Hg2PBr (P3m1)

Hg2PBr was derived from Hg2AsBr (P3m1; itself a randomly generated crystal) by replacing As by P.

Structure relaxed by PBE in the program Quantum ESPRESSO. Relaxed separately: the machine-learned potential PET-OMAD-S.

Computing times, on virtual CPUs of a shared server
Method | k-points | One run
PBE (Quantum ESPRESSO) | 11×11×5 | 2.6 min on 1 CPU
TPSS (VASP) | 11×11×5 | not given
PET-OMAD-S | n/a | under 1 s on 1 CPU
One run is the wall time to compute the 4-atom cell from scratch, at fixed geometry with those k-points, plus any analysis of its bands, orbitals and charges, which differs between methods.

A machine-learned potential finds that this structure, once disturbed, distorts and gains at least 148 meV per atom. The density of states is a broadened average over interpolated bands, and can be 20% or more from the value at the Fermi level itself. The formation energy's elemental references include the Br2 molecule and orthorhombic P. The Fermi velocity is from interpolated bands, which at times puts it 10 to 20% too low.

Formation energy (eV/atom): PBE gives 0.019, PET-OMAD-S gives −0.017
Volume per atom (Å³): PBE gives 27.21, PET-OMAD-S gives 25.19
Density of states at E_F (states/eV per atom): PBE gives 0.29
Mean Fermi velocity (10⁵ m/s): PBE gives 6.1

It has no band gap in PBE. Local-orbital PBE in the program SIESTA disagrees on the formation energy, giving −0.303 eV/atom.

At 0 K, PET-OMAD-S finds almost no stiffness against one strain.

The crystal is trigonal (P3m1). Its primitive cell in POSCAR format:
Hg2PBr
1.0
4.111 0 0
-2.0555 3.5602 0
0 0 7.4368
P Br Hg
1 1 2
Direct
0 0 0.4557
0.6667 0.3333 0.9999
0.3333 0.6667 0.2651
0.6667 0.3333 0.6279